Relaxed structures from a DFT study of these cases:
- the reaction O-H* + RuCp2 → O-Ru(C5H5)* + CpH (RuCp2 = bis(cyclopentadienyl)ruthenium) at a full inhibitor layer of acetic acid (bound by AcOH + OH* → C2H3O2* + H2O; 3.4 per nm²), less one molecule per cell, on amorphous SiO2 with 4.1 OH per nm²
- bis(cyclopentadienyl)ruthenium adsorbed on a full inhibitor layer of acetic acid (bound by AcOH + OH* → C2H3O2* + H2O; 3.4 per nm²), less one molecule per cell, on amorphous SiO2 with 4.1 OH per nm²
- the reaction [C2H3O2]* + RuCp2 → C5H5* + [C2H3O2]Ru(C5H5) (RuCp2 = bis(cyclopentadienyl)ruthenium) at a full inhibitor layer of acetic acid (bound by AcOH + OH* → C2H3O2* + H2O; 3.4 per nm²), less one molecule per cell, on amorphous SiO2 with 4.1 OH per nm²
- the reaction [C2H3O2]* + RuCp2 → C5H5* + [C2H3O2]Ru(C5H5) (RuCp2 = bis(cyclopentadienyl)ruthenium) at a full inhibitor layer of acetic acid (bound by AcOH + OH* → C2H3O2* + H2O; 3.4 per nm²) on amorphous SiO2 with 4.1 OH per nm²
- the reaction O-H* + RuCp2 → O-Ru(C5H5)* + CpH (RuCp2 = bis(cyclopentadienyl)ruthenium) at a full inhibitor layer of acetic acid (bound by AcOH + OH* → C2H3O2* + H2O; 3.4 per nm²) on amorphous SiO2 with 4.1 OH per nm²
- bis(cyclopentadienyl)ruthenium adsorbed on a full inhibitor layer of acetic acid (bound by AcOH + OH* → C2H3O2* + H2O; 3.4 per nm²) on amorphous SiO2 with 4.1 OH per nm²

They can include metastable forms and reference structures, such as a clean host or a free molecule. Learned potentials proposed many of the starting structures, and made any amorphous part.

A slab (C15H26O65RuSi29), relaxed in r2SCAN+rVV10 with the first 34 atoms held:
136
Lattice="12.0481 0 0 -0.1842 12.0409 0 0 0 27.5" pbc="T T F"
H 6.495 8.504 6
H 1.397 2.37 6.221
H 5.891 4.253 6.189
H 11.44 11.547 6.235
O 0.269 11.591 6.618
O 0.771 2.226 6.933
O 8.161 3.645 7.092
H 10.633 4.226 7.212
Si 6.606 3.958 7.436
Si 6.571 8.685 7.449
Si 0.771 0.764 7.654
O 7.192 10.182 7.743
H 2.94 4.14 7.884
Si 9.444 3.98 8.027
O 5.941 2.668 8.148
O 7.549 7.546 8.092
O 5.076 8.57 8.086
O 2.237 0.405 8.21
O 6.488 5.182 8.481
O 9.145 0.083 8.704
O 11.695 0.874 8.784
O 9.067 5.368 8.81
O 3.884 10.753 8.875
O 9.703 2.679 8.951
Si 7.654 6.183 8.968
Si 7.948 10.878 9
Si 3.326 0.06 9.347
Si 10.2 1.178 9.301
Si 4.285 9.267 9.312
O 8.806 9.659 9.647
O 2.968 8.441 9.835
O 6.863 11.426 10.101
O 5.329 9.28 10.562
O 2.308 11.819 10.685
Si 3.006 4.294 9.325
O 3 5.89 9.452
O 4.473 1.166 9.661
Si 5.358 2.522 9.666
O 4.373 3.75 9.987
O 1.796 3.582 10.139
O 7.324 6.428 10.531
Si 2.847 7.019 10.564
O 6.518 2.661 10.809
O 10.32 1.086 10.909
Si 9.209 9.469 11.212
O 1.394 6.785 11.258
O 10.704 9.97 11.486
O 11.736 3.257 11.552
O 4.127 7.023 11.573
O 9.041 3.176 11.743
Si 1.306 3.293 11.657
O 8.998 7.963 11.728
Si 7.108 11.47 11.71
Si 10.446 2.362 11.911
Si 4.96 8.398 11.914
Si 7.594 2.478 12.007
Si 7.662 7.072 11.972
Si 1.995 0.274 12.139
O 7.845 0.885 12.109
O 8.238 10.406 12.086
O 1.967 1.912 12.213
O 0.308 11.794 12.302
O 6.399 7.973 12.491
O 1.713 4.567 12.618
Si 1.166 6.108 12.715
O 5.877 11.143 12.709
Si 11.417 10.597 12.791
O 3.961 9.207 12.891
O 7.94 5.989 13.127
O 2.737 11.566 13.232
O 11.709 6.075 13.33
O 10.69 1.86 13.422
O 0.201 9.345 13.391
O 7.18 2.901 13.529
O 1.925 7.173 13.697
O 10.37 11.269 13.857
Si 3.334 10.25 13.965
H 5.503 5.841 14.281
Si 5.883 11.31 14.342
Si 1.128 8.447 14.366
Si 10.252 0.712 14.458
O 6.104 0.845 14.623
Si 8.208 6.243 14.731
O 8.716 1.03 14.843
Si 7.335 1.861 14.775
Si 11.228 6.479 14.847
O 9.701 6.916 14.826
H 4.117 6.775 14.905
O 2.259 9.46 14.902
O 7.194 10.521 14.945
O 4.515 10.735 14.935
O 1.066 0.737 15.15
H 1.912 4.507 15.051
C 5.098 6.364 15.145
O 7.252 7.512 15.216
O 0.107 7.716 15.405
O 7.966 4.986 15.63
C 5.976 7.479 15.649
O 11.377 5.19 15.844
O 11.011 0.809 15.919
H 4.392 2.136 15.998
H 4.978 5.646 15.959
C 0.302 0.684 16.084
C 1.717 4.805 16.084
H 9.578 10.401 16.133
O 7.167 2.554 16.244
H 1.901 5.877 16.163
C 7.487 10.68 16.271
C 0.304 4.462 16.444
O 5.576 8.33 16.402
H 8.663 8.928 16.351
H 2.394 4.262 16.738
C 8.731 9.967 16.667
C 6.116 2.954 16.948
C 4.89 2.11 16.971
O 6.803 11.369 16.985
H 5.167 1.068 17.146
O -0.004 3.588 17.208
C 0.676 0.466 17.51
H 10.011 7.247 17.535
H 1.751 0.332 17.595
O 6.212 3.979 17.611
H 4.219 2.477 17.741
Ru 7.98 5.191 17.682
H 8.882 10.052 17.739
H -0.031 11.63 17.893
H 0.348 1.327 18.091
C 9.375 6.693 18.208
H 7.466 7.897 18.258
C 8.039 7.05 18.607
H 10.592 4.878 18.706
C 9.697 5.463 18.86
C 7.578 6.071 19.557
C 8.6 5.096 19.715
H 6.601 6.054 20.017
H 8.545 4.206 20.323

A slab (C10H22O65Si29), relaxed in r2SCAN+rVV10 with the first 34 atoms held:
126
Lattice="12.0481 0 0 -0.1842 12.0409 0 0 0 27.5" pbc="T T F"
H 6.495 8.504 6
H 1.397 2.37 6.221
H 5.891 4.253 6.189
H 11.44 11.547 6.235
O 0.269 11.591 6.618
O 0.771 2.226 6.933
O 8.161 3.645 7.092
H 10.633 4.226 7.212
Si 6.606 3.958 7.436
Si 6.571 8.685 7.449
Si 0.771 0.764 7.654
O 7.192 10.182 7.743
H 2.94 4.14 7.884
Si 9.444 3.98 8.027
O 5.941 2.668 8.148
O 7.549 7.546 8.092
O 5.076 8.57 8.086
O 2.237 0.405 8.21
O 6.488 5.182 8.481
O 9.145 0.083 8.704
O 11.695 0.874 8.784
O 9.067 5.368 8.81
O 3.884 10.753 8.875
O 9.703 2.679 8.951
Si 7.654 6.183 8.968
Si 7.948 10.878 9
Si 3.326 0.06 9.347
Si 10.2 1.178 9.301
Si 4.285 9.267 9.312
O 8.806 9.659 9.647
O 2.968 8.441 9.835
O 6.863 11.426 10.101
O 5.329 9.28 10.562
O 2.308 11.819 10.685
Si 3.002 4.295 9.329
O 2.997 5.889 9.475
O 4.473 1.163 9.66
Si 5.353 2.52 9.656
O 4.374 3.748 9.988
O 1.795 3.568 10.131
O 7.306 6.457 10.519
Si 2.843 7.024 10.584
O 6.543 2.647 10.762
O 10.338 1.103 10.908
Si 9.2 9.474 11.215
O 1.41 6.788 11.307
O 10.689 9.99 11.486
O 11.745 3.28 11.573
O 4.134 7.039 11.585
Si 1.319 3.307 11.662
O 9.004 7.963 11.738
Si 7.108 11.484 11.711
O 9.05 3.177 11.767
Si 10.465 2.37 11.924
Si 4.971 8.405 11.922
Si 7.602 2.465 11.965
Si 7.664 7.079 11.959
Si 1.999 0.286 12.135
O 7.906 0.883 12.07
O 8.194 10.375 12.091
O 1.97 1.917 12.213
O 0.308 11.813 12.303
O 6.408 7.959 12.523
O 1.76 4.57 12.604
O 5.879 11.263 12.747
Si 1.222 6.1 12.779
Si 11.424 10.609 12.784
O 4.006 9.246 12.903
O 7.966 5.925 13.037
O 2.758 11.595 13.228
O 10.741 1.825 13.419
O 7.052 2.863 13.445
O 11.755 6.069 13.386
O 0.237 9.371 13.358
O 1.961 7.219 13.712
O 10.339 11.246 13.841
Si 3.351 10.284 13.969
H 5.596 4.819 14.101
H 5.102 6.483 14.349
Si 10.228 0.694 14.433
Si 1.155 8.485 14.357
Si 5.888 11.377 14.384
Si 8.545 5.72 14.529
O 9.187 4.245 14.612
O 6.125 0.878 14.808
O 8.696 1.067 14.782
Si 7.332 1.939 14.759
C 5.199 5.513 14.843
Si 11.286 6.516 14.887
O 9.706 6.824 14.851
O 2.28 9.497 14.904
O 7.158 10.479 14.934
O 4.528 10.757 14.959
H 4.223 5.184 15.191
O 0.965 0.216 15.272
O 0.088 7.813 15.394
H 9.402 3.909 15.51
O 1.565 4.897 15.47
O 7.423 6.002 15.679
H 9.432 9.564 15.71
O 10.939 0.759 15.928
O 11.48 5.311 16.011
C 6.136 5.647 15.998
O 7.169 2.826 16.125
C 0.163 0.356 16.161
C 0.605 4.651 16.159
C 7.611 10.543 16.22
H 8.221 8.524 16.421
C 8.664 9.52 16.483
O 7.183 11.341 17.013
O 9.172 3.183 17.065
H 1.404 2.972 17.182
C 7.988 2.956 17.195
H 11.652 3.086 17.192
C 0.545 3.633 17.247
O 5.846 5.519 17.153
H 9.089 9.672 17.471
C 0.41 0.089 17.61
H 1.476 0.052 17.813
H 11.832 11.159 17.85
H 11.951 0.828 18.228
H 0.556 4.153 18.208
H 6.809 1.833 18.527
C 7.269 2.823 18.485
H 6.469 3.565 18.507
H 7.953 2.969 19.315

A slab (C10H22O65Si29), relaxed in r2SCAN+rVV10 with the first 34 atoms held:
126
Lattice="12.0481 0 0 -0.1842 12.0409 0 0 0 27.5" pbc="T T F"
H 6.495 8.504 6
H 1.397 2.37 6.221
H 5.891 4.253 6.189
H 11.44 11.547 6.235
O 0.269 11.591 6.618
O 0.771 2.226 6.933
O 8.161 3.645 7.092
H 10.633 4.226 7.212
Si 6.606 3.958 7.436
Si 6.571 8.685 7.449
Si 0.771 0.764 7.654
O 7.192 10.182 7.743
H 2.94 4.14 7.884
Si 9.444 3.98 8.027
O 5.941 2.668 8.148
O 7.549 7.546 8.092
O 5.076 8.57 8.086
O 2.237 0.405 8.21
O 6.488 5.182 8.481
O 9.145 0.083 8.704
O 11.695 0.874 8.784
O 9.067 5.368 8.81
O 3.884 10.753 8.875
O 9.703 2.679 8.951
Si 7.654 6.183 8.968
Si 7.948 10.878 9
Si 3.326 0.06 9.347
Si 10.2 1.178 9.301
Si 4.285 9.267 9.312
O 8.806 9.659 9.647
O 2.968 8.441 9.835
O 6.863 11.426 10.101
O 5.329 9.28 10.562
O 2.308 11.819 10.685
Si 3.004 4.297 9.329
O 3.001 5.892 9.474
O 4.473 1.163 9.66
Si 5.353 2.52 9.656
O 4.374 3.748 9.988
O 1.795 3.577 10.135
O 7.306 6.457 10.519
Si 2.843 7.024 10.584
O 6.543 2.645 10.761
O 10.338 1.105 10.908
Si 9.199 9.474 11.215
O 1.41 6.784 11.307
O 10.687 9.993 11.487
O 11.745 3.283 11.572
O 4.133 7.039 11.585
Si 1.319 3.311 11.664
O 9.005 7.963 11.738
Si 7.108 11.484 11.711
O 9.049 3.179 11.764
Si 10.465 2.374 11.923
Si 4.971 8.405 11.922
Si 7.602 2.465 11.964
Si 7.665 7.079 11.959
Si 1.999 0.288 12.134
O 7.906 0.882 12.071
O 8.194 10.375 12.092
O 1.971 1.919 12.212
O 0.307 11.817 12.297
O 6.408 7.959 12.522
O 1.757 4.571 12.613
O 5.879 11.26 12.745
Si 1.219 6.102 12.781
Si 11.423 10.615 12.783
O 4.005 9.244 12.904
O 7.965 5.923 13.037
O 2.759 11.595 13.224
O 10.74 1.835 13.419
O 7.054 2.864 13.444
O 11.751 6.072 13.388
O 0.237 9.378 13.357
O 1.956 7.223 13.712
O 10.344 11.255 13.844
Si 3.351 10.285 13.967
H 5.595 4.827 14.074
H 5.1 6.489 14.331
Si 10.233 0.704 14.436
Si 1.151 8.489 14.357
Si 5.89 11.376 14.383
Si 8.536 5.723 14.532
O 9.18 4.249 14.626
O 6.13 0.877 14.803
O 8.702 1.074 14.792
Si 7.333 1.941 14.759
C 5.191 5.516 14.818
O 9.698 6.829 14.85
Si 11.277 6.522 14.887
O 2.278 9.502 14.905
O 7.161 10.479 14.934
O 4.529 10.756 14.957
O 0.979 0.283 15.22
H 4.213 5.184 15.155
O 0.081 7.82 15.392
H 9.388 3.92 15.529
O 1.56 4.922 15.508
O 7.407 6.008 15.675
H 9.448 9.596 15.705
O 10.957 0.769 15.927
O 11.466 5.325 16.019
C 6.12 5.639 15.982
C 0.193 0.389 16.127
O 7.161 2.832 16.119
C 0.6 4.689 16.2
C 7.615 10.55 16.219
H 8.254 8.542 16.425
C 8.683 9.544 16.481
O 7.177 11.344 17.011
O 9.144 3.208 17.094
O 5.822 5.49 17.133
C 7.962 2.96 17.203
H 11.717 3.073 17.207
C 0.543 3.714 17.326
H 1.464 3.139 17.368
H 9.11 9.706 17.467
C 0.484 0.095 17.562
H 1.558 0.047 17.72
H -0.14 11.164 17.802
H 0.017 0.831 18.213
H 0.398 4.26 18.26
H 6.794 1.788 18.5
C 7.222 2.793 18.478
H 6.398 3.508 18.491
H 7.882 2.949 19.325

A slab (C20H32O65RuSi29), relaxed in r2SCAN+rVV10 with the first 34 atoms held:
147
Lattice="12.0481 0 0 -0.1842 12.0409 0 0 0 27.5" pbc="T T F"
H 6.495 8.504 6
H 1.397 2.37 6.221
H 5.891 4.253 6.189
H 11.44 11.547 6.235
O 0.269 11.591 6.618
O 0.771 2.226 6.933
O 8.161 3.645 7.092
H 10.633 4.226 7.212
Si 6.606 3.958 7.436
Si 6.571 8.685 7.449
Si 0.771 0.764 7.654
O 7.192 10.182 7.743
H 2.94 4.14 7.884
Si 9.444 3.98 8.027
O 5.941 2.668 8.148
O 7.549 7.546 8.092
O 5.076 8.57 8.086
O 2.237 0.405 8.21
O 6.488 5.182 8.481
O 9.145 0.083 8.704
O 11.695 0.874 8.784
O 9.067 5.368 8.81
O 3.884 10.753 8.875
O 9.703 2.679 8.951
Si 7.654 6.183 8.968
Si 7.948 10.878 9
Si 3.326 0.06 9.347
Si 10.2 1.178 9.301
Si 4.285 9.267 9.312
O 8.806 9.659 9.647
O 2.968 8.441 9.835
O 6.863 11.426 10.101
O 5.329 9.28 10.562
O 2.308 11.819 10.685
Si 2.998 4.301 9.33
O 2.984 5.894 9.487
O 4.471 1.165 9.66
Si 5.35 2.522 9.653
O 4.37 3.75 9.99
O 1.788 3.574 10.129
O 7.319 6.453 10.52
Si 2.834 7.029 10.6
O 6.551 2.646 10.745
O 10.349 1.118 10.91
Si 9.215 9.492 11.211
O 1.411 6.77 11.347
O 10.698 10.023 11.482
O 11.76 3.293 11.606
O 4.136 7.041 11.589
Si 1.335 3.316 11.667
O 9.032 7.978 11.717
Si 7.112 11.49 11.709
O 9.056 3.188 11.763
Si 10.471 2.382 11.932
Si 7.698 7.091 11.946
Si 4.983 8.403 11.925
Si 7.606 2.475 11.952
Si 2.009 0.289 12.137
O 7.907 0.891 12.079
O 8.202 10.384 12.086
O 1.986 1.921 12.204
O 0.319 11.826 12.335
O 6.427 7.949 12.509
O 1.825 4.562 12.613
O 5.88 11.258 12.733
Si 1.268 6.088 12.838
Si 11.407 10.634 12.8
O 4.014 9.25 12.898
O 8.047 5.948 13.023
O 2.785 11.616 13.226
O 10.715 1.847 13.437
O 7.036 2.902 13.413
O 0.198 9.391 13.399
O 11.876 5.943 13.576
H 5.609 5.446 13.727
O 1.985 7.269 13.714
O 10.3 11.288 13.826
Si 3.373 10.296 13.962
H 3.538 3.366 14.11
Si 1.153 8.512 14.374
Si 5.905 11.376 14.372
Si 10.179 0.723 14.451
Si 8.616 5.798 14.528
H 4.247 6.265 14.559
Si 7.275 1.991 14.741
O 9.161 4.294 14.738
C 5.22 5.797 14.684
O 6.109 0.888 14.763
O 8.67 1.172 14.838
O 9.811 6.851 14.83
H 2.261 2.447 14.893
O 2.278 9.545 14.896
O 7.221 10.534 14.892
O 4.55 10.755 14.956
C 3.19 2.993 15.073
Si 11.382 6.459 15.068
O 0.943 0.352 15.263
H 5.14 4.916 15.324
C 6.183 6.731 15.325
H 3.918 2.309 15.505
O 0.146 7.84 15.452
H 11.592 3.248 15.553
O 7.408 6.16 15.58
H 9.194 3.961 15.666
O 2.259 5.153 15.667
O 5.958 7.854 15.68
H 9.477 9.695 15.727
O 10.887 0.701 15.948
C 2.92 4.119 16.006
C 0.115 0.299 16.14
O 6.927 2.909 16.053
C 7.57 10.528 16.211
C 11.854 3.852 16.41
H 8.316 8.578 16.416
C 11.483 5.302 16.536
C 8.701 9.598 16.486
H 3.751 8.366 16.578
H 10.432 5.315 16.881
O 6.997 11.212 17.02
C 7.545 3.254 17.194
O 8.732 3.497 17.236
O 3.342 4.079 17.205
C 0.508 3.462 17.486
C 3.449 7.905 17.504
H 9.092 9.779 17.484
C 0.161 11.802 17.514
H 11.772 10.8 17.553
H 0.906 2.471 17.657
Ru 2.371 5.92 17.69
H 1.227 11.734 17.716
C 0.201 5.753 17.77
H 1.371 8.665 17.802
H 5.226 6.676 17.997
H 5.678 3.795 18.062
C 2.185 8.046 18.145
H 11.879 0.367 18.258
C 6.611 3.307 18.35
H 11.85 6.588 18.334
C 4.228 7 18.252
C 0.762 4.596 18.375
H 6.35 2.279 18.616
H 7.085 3.797 19.195
C 2.204 7.242 19.337
H 0.915 4.466 19.441
C 3.461 6.572 19.397
H 1.407 7.153 20.061
H 3.79 5.907 20.182

A slab (C13H24O63Si29), relaxed in r2SCAN+rVV10 with the first 34 atoms held:
129
Lattice="12.0481 0 0 -0.1842 12.0409 0 0 0 27.5" pbc="T T F"
H 6.495 8.504 6
H 1.397 2.37 6.221
H 5.891 4.253 6.189
H 11.44 11.547 6.235
O 0.269 11.591 6.618
O 0.771 2.226 6.933
O 8.161 3.645 7.092
H 10.633 4.226 7.212
Si 6.606 3.958 7.436
Si 6.571 8.685 7.449
Si 0.771 0.764 7.654
O 7.192 10.182 7.743
H 2.94 4.14 7.884
Si 9.444 3.98 8.027
O 5.941 2.668 8.148
O 7.549 7.546 8.092
O 5.076 8.57 8.086
O 2.237 0.405 8.21
O 6.488 5.182 8.481
O 9.145 0.083 8.704
O 11.695 0.874 8.784
O 9.067 5.368 8.81
O 3.884 10.753 8.875
O 9.703 2.679 8.951
Si 7.654 6.183 8.968
Si 7.948 10.878 9
Si 3.326 0.06 9.347
Si 10.2 1.178 9.301
Si 4.285 9.267 9.312
O 8.806 9.659 9.647
O 2.968 8.441 9.835
O 6.863 11.426 10.101
O 5.329 9.28 10.562
O 2.308 11.819 10.685
Si 2.99 4.291 9.332
O 2.961 5.884 9.492
O 4.471 1.166 9.659
Si 5.349 2.523 9.656
O 4.367 3.752 9.985
O 1.787 3.556 10.133
O 7.318 6.451 10.524
Si 2.836 7.031 10.592
O 6.532 2.652 10.769
O 10.33 1.096 10.905
Si 9.205 9.477 11.215
O 1.402 6.835 11.327
O 10.69 10 11.478
O 11.74 3.27 11.587
O 4.136 7.032 11.58
Si 1.313 3.307 11.668
O 9.013 7.967 11.739
Si 7.105 11.477 11.71
O 9.043 3.172 11.761
Si 10.455 2.36 11.922
Si 4.975 8.399 11.92
Si 7.596 2.46 11.967
Si 7.68 7.074 11.965
Si 2 0.289 12.136
O 7.894 0.878 12.07
O 8.198 10.376 12.092
O 1.98 1.925 12.227
O 0.302 11.835 12.291
O 6.413 7.947 12.519
O 1.745 4.59 12.594
O 5.875 11.24 12.739
Si 1.186 6.116 12.775
Si 11.443 10.609 12.772
O 3.999 9.228 12.901
O 7.999 5.926 13.047
O 2.754 11.585 13.224
O 0.301 9.376 13.287
O 10.716 1.798 13.408
O 11.731 6.089 13.396
O 7.062 2.852 13.455
O 1.935 7.171 13.777
H 5.642 4.906 13.921
O 10.371 11.22 13.859
Si 3.343 10.271 13.965
H 5.134 6.544 14.302
Si 10.234 0.668 14.44
Si 1.137 8.489 14.357
Si 5.884 11.351 14.378
Si 8.571 5.676 14.537
O 9.236 4.207 14.61
C 5.218 5.533 14.706
O 6.118 0.854 14.793
O 8.692 1.021 14.782
Si 7.334 1.902 14.755
H 11.782 3.361 14.822
O 9.716 6.764 14.928
O 2.275 9.489 14.905
O 7.152 10.449 14.925
H 4.23 5.18 14.987
Si 11.317 6.484 14.953
O 4.523 10.737 14.954
O 0.981 0.384 15.215
H 2.267 3.011 15.444
O 0.015 7.894 15.365
H 9.359 3.837 15.518
C 0.317 3.955 15.509
O 7.413 5.889 15.676
H 9.423 9.536 15.706
C 1.621 3.79 15.829
O 10.949 0.826 15.921
C 6.105 5.569 15.909
C 0.23 0.654 16.121
O 7.166 2.785 16.122
C 11.844 5.172 16.201
C 7.599 10.514 16.214
H 8.214 8.501 16.428
C 8.656 9.498 16.481
C 2.022 4.824 16.767
H 10.959 4.967 16.819
O 5.742 5.391 17.039
C 0.965 5.63 17.013
O 7.16 11.31 17.004
O 9.141 3.237 17.072
C 7.97 2.945 17.196
H 3.013 4.928 17.191
C 0.61 0.846 17.549
H 9.085 9.658 17.465
H 1.664 0.622 17.688
H 0.943 6.491 17.664
H 0.406 1.883 17.823
H 12.039 0.213 18.186
H 6.865 1.738 18.514
C 7.257 2.757 18.482
H 6.409 3.442 18.508
H 7.928 2.939 19.316

A molecule (C7H8O2Ru), relaxed in r2SCAN+rVV10:
18
C7H8O2Ru
C -0.599 0.228 -3.573
C -0.38 0.117 -2.102
O -0.827 1.01 -1.311
O 0.278 -0.858 -1.615
H 0.23 0.799 -3.997
H -1.521 0.766 -3.78
H -0.602 -0.758 -4.033
Ru 0.021 -0.043 0.34
C -0.502 0.733 2.245
C 0.875 0.964 1.963
C 1.521 -0.315 1.78
C 0.54 -1.333 1.94
C -0.717 -0.683 2.187
H -1.257 1.487 2.405
H 1.353 1.929 1.88
H 2.561 -0.468 1.537
H 0.697 -2.395 1.836
H -1.67 -1.179 2.3

A slab (C18H30O64RuSi29), relaxed in r2SCAN+rVV10 with the first 34 atoms held:
142
Lattice="12.0481 0 0 -0.1842 12.0409 0 0 0 27.5" pbc="T T F"
H 6.495 8.504 6
H 1.397 2.37 6.221
H 5.891 4.253 6.189
H 11.44 11.547 6.235
O 0.269 11.591 6.618
O 0.771 2.226 6.933
O 8.161 3.645 7.092
H 10.633 4.226 7.212
Si 6.606 3.958 7.436
Si 6.571 8.685 7.449
Si 0.771 0.764 7.654
O 7.192 10.182 7.743
H 2.94 4.14 7.884
Si 9.444 3.98 8.027
O 5.941 2.668 8.148
O 7.549 7.546 8.092
O 5.076 8.57 8.086
O 2.237 0.405 8.21
O 6.488 5.182 8.481
O 9.145 0.083 8.704
O 11.695 0.874 8.784
O 9.067 5.368 8.81
O 3.884 10.753 8.875
O 9.703 2.679 8.951
Si 7.654 6.183 8.968
Si 7.948 10.878 9
Si 3.326 0.06 9.347
Si 10.2 1.178 9.301
Si 4.285 9.267 9.312
O 8.806 9.659 9.647
O 2.968 8.441 9.835
O 6.863 11.426 10.101
O 5.329 9.28 10.562
O 2.308 11.819 10.685
Si 3 4.299 9.327
O 3.009 5.894 9.463
O 4.471 1.164 9.662
Si 5.35 2.523 9.655
O 4.367 3.747 9.988
O 1.789 3.583 10.133
O 7.319 6.457 10.52
Si 2.845 7.022 10.577
O 6.539 2.664 10.756
O 10.338 1.104 10.907
Si 9.199 9.495 11.219
O 1.404 6.772 11.284
O 10.68 10.031 11.504
O 11.741 3.278 11.572
O 4.13 7.035 11.585
Si 1.312 3.313 11.662
O 9.016 7.981 11.739
Si 7.101 11.498 11.711
O 9.045 3.188 11.759
Si 10.455 2.371 11.925
Si 4.975 8.399 11.922
Si 7.595 2.481 11.962
Si 7.682 7.088 11.954
Si 2.006 0.289 12.135
O 7.897 0.9 12.054
O 8.186 10.388 12.094
O 1.972 1.922 12.209
O 0.322 11.819 12.364
O 6.412 7.945 12.515
O 1.753 4.571 12.614
O 5.867 11.287 12.74
Si 1.215 6.106 12.764
Si 11.404 10.626 12.821
O 4 9.254 12.882
O 8.01 5.935 13.028
O 2.747 11.611 13.256
O 10.718 1.834 13.417
O 7.038 2.89 13.436
O 11.752 6.068 13.383
O 0.187 9.365 13.395
O 1.95 7.243 13.678
H 5.345 5.176 13.913
O 10.364 11.282 13.895
Si 3.361 10.277 13.963
Si 1.14 8.484 14.364
Si 5.884 11.396 14.381
Si 10.216 0.73 14.484
Si 8.541 5.708 14.532
O 9.151 4.213 14.64
O 8.649 1.065 14.74
Si 7.308 1.955 14.746
O 6.087 0.905 14.799
H 4.072 6.107 14.762
C 5.027 5.6 14.869
Si 11.314 6.475 14.904
O 9.727 6.759 14.921
O 2.267 9.508 14.887
O 7.175 10.52 14.906
O 4.529 10.76 14.949
H 9.67 4.001 15.428
C 6.069 6.537 15.373
O 0.112 7.77 15.416
O 1.66 5.058 15.52
H 4.927 4.76 15.561
O 7.3 5.928 15.566
O 5.92 7.692 15.646
H 9.423 9.627 15.715
O 10.966 0.868 15.908
H 2.295 0.091 15.978
O 11.523 5.214 15.971
O 7.129 2.836 16.128
C 0.714 4.669 16.158
C 7.564 10.541 16.212
H 8.223 8.562 16.43
H 10.485 1.441 16.523
C 8.654 9.564 16.485
H 0.455 2.642 16.639
H 4.147 9.071 16.881
C 2.438 0.386 17.006
O 7.051 11.281 17.014
H 4.584 1.021 17.059
O 9.148 2.82 17.122
C 7.951 3.02 17.171
C 0.73 3.567 17.155
H 1.735 3.431 17.547
H 9.073 9.739 17.472
C 3.644 0.895 17.577
H 1.674 8.553 17.839
H 0.422 0.015 17.897
C 3.809 9.23 17.891
C 1.44 0.346 18.028
H 0.006 3.733 17.95
H 6.756 4.48 18.12
C 7.22 3.523 18.369
C 2.503 8.955 18.401
H 6.415 2.829 18.615
Ru 2.909 11.089 18.6
H 5.624 10.081 18.876
C 3.389 1.176 18.956
C 4.597 9.757 18.957
C 2.027 0.838 19.235
H 7.898 3.64 19.207
H 4.1 1.566 19.67
C 2.485 9.313 19.785
C 3.781 9.809 20.129
H 1.532 0.936 20.189
H 1.641 9.225 20.453
H 4.085 10.162 21.102
